Relaxed surfaces of SrLiBi (Pnma)

Miller indices refer to the conventional cell with roughly a = 7.9 Å, b = 4.8 Å, c = 8.4 Å. A slab's termination, or an adsorbate's site, needn't be the most stable one. Unless it was free, the lattice is the bulk crystal's, which may come from another functional.

A (101) slab (8 Bi, 8 Li and 8 Sr atoms), relaxed in r2SCAN+rVV10:
24
Lattice="4.8102 0 0 0 11.5227 0 0 0 24.7709" pbc="T T F"
Sr 3.608 1.951 7.465
Bi 1.203 11.151 7.607
Sr 1.203 7.929 7.792
Li 3.608 5.54 8.321
Bi 1.203 4.288 8.46
Li 3.608 10.487 8.854
Li 1.203 1.586 9.827
Bi 3.608 7.808 10.142
Li 1.203 6.374 10.745
Sr 3.608 4.198 11.142
Sr 1.203 10.091 11.153
Bi 3.608 0.928 11.368
Bi 1.203 5.104 13.403
Sr 1.203 1.834 13.629
Sr 3.608 7.464 13.618
Li 3.608 11.181 14.025
Bi 1.203 9.747 14.629
Li 3.608 4.446 14.944
Li 1.203 7.068 15.917
Bi 3.608 1.745 16.311
Li 1.203 0.493 16.45
Sr 3.608 9.626 16.979
Bi 3.608 6.404 17.164
Sr 1.203 4.081 17.306

A (101) slab (8 Bi, 8 Li and 8 Sr atoms), relaxed in r2SCAN+rVV10:
24
Lattice="4.8102 0 0 0 11.5227 0 0 0 25.9586" pbc="T T F"
Li 1.203 1.657 7.589
Bi 3.608 7.635 7.903
Sr 1.203 9.917 8.528
Li 1.203 6.712 8.744
Bi 3.608 1.033 8.772
Sr 3.608 4.419 8.899
Bi 1.203 5.034 11.162
Sr 3.608 7.547 11.245
Sr 1.203 1.691 11.284
Li 3.608 11.059 11.457
Bi 1.203 9.786 12.143
Li 3.608 4.347 12.514
Li 1.203 7.176 13.445
Bi 3.608 1.737 13.815
Li 1.203 0.464 14.501
Sr 1.203 3.975 14.714
Sr 3.608 9.831 14.674
Bi 3.608 6.488 14.796
Sr 1.203 7.103 17.06
Li 3.608 4.811 17.214
Bi 1.203 10.49 17.187
Sr 3.608 1.606 17.43
Bi 1.203 3.888 18.056
Li 3.608 9.866 18.369

A (210) slab (16 Bi, 16 Li and 16 Sr atoms), relaxed in r2SCAN+rVV10:
48
Lattice="8.3374 0 0 0 12.4826 0 0 0 26.4808" pbc="T T F"
Bi 7.463 2.96 7.53
Bi 5.043 9.202 7.53
Sr 5.789 5.915 7.674
Sr 6.717 12.156 7.674
Li 4.878 2.545 8.402
Li 7.628 8.787 8.402
Li 0.687 4.904 8.736
Li 3.481 11.146 8.736
Sr 1.647 1.663 9.316
Sr 2.522 7.904 9.316
Bi 3.361 4.607 9.501
Bi 0.807 10.848 9.501
Bi 4.871 0.468 10.554
Bi 7.635 6.71 10.554
Sr 6.605 3.452 10.877
Sr 5.901 9.693 10.877
Li 4.829 6.142 11.394
Li 7.677 12.383 11.394
Li 3.514 2.661 11.84
Li 0.655 8.902 11.84
Sr 1.744 5.333 12.473
Sr 2.425 11.574 12.473
Bi 0.769 2.049 12.666
Bi 3.4 8.291 12.666
Bi 4.938 4.192 13.814
Bi 7.568 10.433 13.814
Sr 5.912 0.908 14.008
Sr 6.594 7.15 14.008
Li 7.682 3.581 14.64
Li 4.824 9.822 14.64
Li 0.661 0.1 15.087
Li 3.508 6.341 15.087
Sr 2.436 2.789 15.604
Sr 1.732 9.03 15.604
Bi 0.702 5.773 15.927
Bi 3.466 12.014 15.927
Bi 7.53 1.634 16.98
Bi 4.976 7.876 16.98
Sr 5.815 4.578 17.165
Sr 6.691 10.819 17.165
Li 4.856 1.337 17.745
Li 7.65 7.578 17.745
Li 0.709 3.696 18.079
Li 3.46 9.937 18.079
Sr 1.621 0.327 18.807
Sr 2.548 6.568 18.807
Bi 3.294 3.281 18.951
Bi 0.875 9.522 18.951

A (102) slab (12 Bi, 12 Li and 12 Sr atoms), relaxed in r2SCAN+rVV10:
36
Lattice="4.8102 0 0 0 17.9598 0 0 0 26.4349" pbc="T T F"
Li 1.203 17.716 7.621
Sr 3.608 2.743 7.915
Li 3.608 10.389 8.219
Bi 3.608 17.584 8.914
Sr 3.608 6.768 9.031
Bi 1.203 8.963 9.056
Bi 1.203 4.248 9.467
Li 1.203 11.666 9.555
Bi 3.608 12.898 9.603
Sr 1.203 15.078 9.733
Sr 1.203 1.156 10.998
Li 3.608 4.178 11.224
Li 1.203 7.134 11.304
Sr 3.608 9.917 11.518
Li 3.608 17.099 12.076
Bi 3.608 6.712 12.674
Sr 3.608 13.503 12.844
Bi 1.203 16.007 13.116
Bi 3.608 1.952 13.319
Sr 1.203 4.456 13.591
Bi 1.203 11.247 13.761
Li 1.203 0.861 14.358
Sr 1.203 8.043 14.917
Li 3.608 10.825 15.131
Li 1.203 13.782 15.211
Sr 3.608 16.804 15.437
Sr 3.608 2.882 16.702
Bi 1.203 5.062 16.831
Li 3.608 6.294 16.88
Bi 3.608 13.712 16.968
Bi 3.608 8.997 17.379
Sr 1.203 11.191 17.404
Bi 1.203 0.375 17.521
Li 1.203 7.571 18.216
Sr 1.203 15.217 18.52
Li 3.608 0.244 18.814

A (100) slab (8 Bi, 8 Li and 8 Sr atoms), relaxed in r2SCAN+rVV10:
24
Lattice="4.8102 0 0 0 8.3374 0 0 0 31.2933" pbc="T T F"
Sr 1.203 2.571 7.711
Li 1.203 7.468 8.73
Bi 3.608 0.807 9.044
Bi 1.203 4.924 9.807
Li 3.608 3.577 10.163
Sr 3.608 6.613 11.437
Sr 1.203 1.786 11.561
Li 1.203 4.833 12.889
Bi 3.608 3.39 13.386
Bi 1.203 7.583 13.779
Li 3.608 0.649 14.28
Sr 3.608 5.924 15.608
Sr 1.203 2.414 15.685
Li 1.203 7.689 17.014
Bi 3.608 0.754 17.514
Bi 1.203 4.947 17.907
Li 3.608 3.505 18.405
Sr 3.608 6.552 19.732
Sr 1.203 1.724 19.857
Li 1.203 4.761 21.13
Bi 3.608 3.413 21.486
Bi 1.203 7.53 22.249
Li 3.608 0.869 22.563
Sr 3.608 5.767 23.582

A (001) slab (8 Bi, 8 Li and 8 Sr atoms), relaxed in r2SCAN+rVV10:
24
Lattice="4.8102 0 0 0 7.9537 0 0 0 31.3743" pbc="T T F"
Sr 3.608 0.128 7.487
Bi 1.203 2.112 8.215
Li 1.203 4.879 8.531
Li 3.608 2.978 9.381
Bi 3.608 5.794 9.896
Sr 1.203 0.065 10.92
Sr 1.203 3.986 11.718
Bi 3.608 1.789 12.688
Li 3.608 6.745 12.869
Li 1.203 1.213 14.14
Bi 1.203 6.15 14.309
Sr 3.608 3.923 15.304
Sr 3.608 7.9 16.071
Bi 1.203 2.174 17.065
Li 1.203 5.19 17.234
Li 3.608 2.769 18.505
Bi 3.608 5.766 18.686
Sr 1.203 0.01 19.656
Sr 1.203 4.042 20.455
Bi 3.608 1.817 21.478
Li 3.608 6.955 21.994
Li 1.203 0.902 22.844
Bi 1.203 6.089 23.159
Sr 3.608 4.105 23.887

A (101) slab (12 Bi, 12 Li and 12 Sr atoms), relaxed in r2SCAN+rVV10 with the first 12 atoms held:
36
Lattice="4.8102 0 0 0 11.5227 0 0 0 30.5258" pbc="T T F"
Bi 1.203 5.108 13.455
Sr 1.203 1.766 13.587
Sr 3.608 7.518 13.577
Li 3.608 11.111 13.901
Bi 1.203 9.747 14.525
Li 3.608 4.421 14.787
Li 1.203 7.102 15.739
Bi 3.608 1.775 16.001
Li 1.203 0.412 16.625
Sr 1.203 4.005 16.948
Sr 3.608 9.756 16.938
Bi 3.608 6.415 17.071
Sr 3.608 1.948 7.441
Bi 1.203 11.143 7.535
Sr 1.203 7.926 7.747
Li 3.608 5.542 8.293
Bi 1.203 4.291 8.45
Li 3.608 10.494 8.798
Li 1.203 1.589 9.765
Bi 3.608 7.803 10.102
Li 1.203 6.39 10.733
Sr 3.608 4.202 11.112
Sr 1.203 10.101 11.084
Bi 3.608 0.945 11.276
Bi 1.203 10.577 19.25
Sr 3.608 1.422 19.442
Sr 1.203 7.321 19.414
Li 3.608 5.132 19.793
Bi 1.203 3.719 20.424
Li 3.608 9.934 20.761
Li 1.203 1.028 21.728
Bi 3.608 7.232 22.076
Li 1.203 5.981 22.233
Sr 3.608 3.596 22.779
Bi 3.608 0.38 22.991
Sr 1.203 9.574 23.085
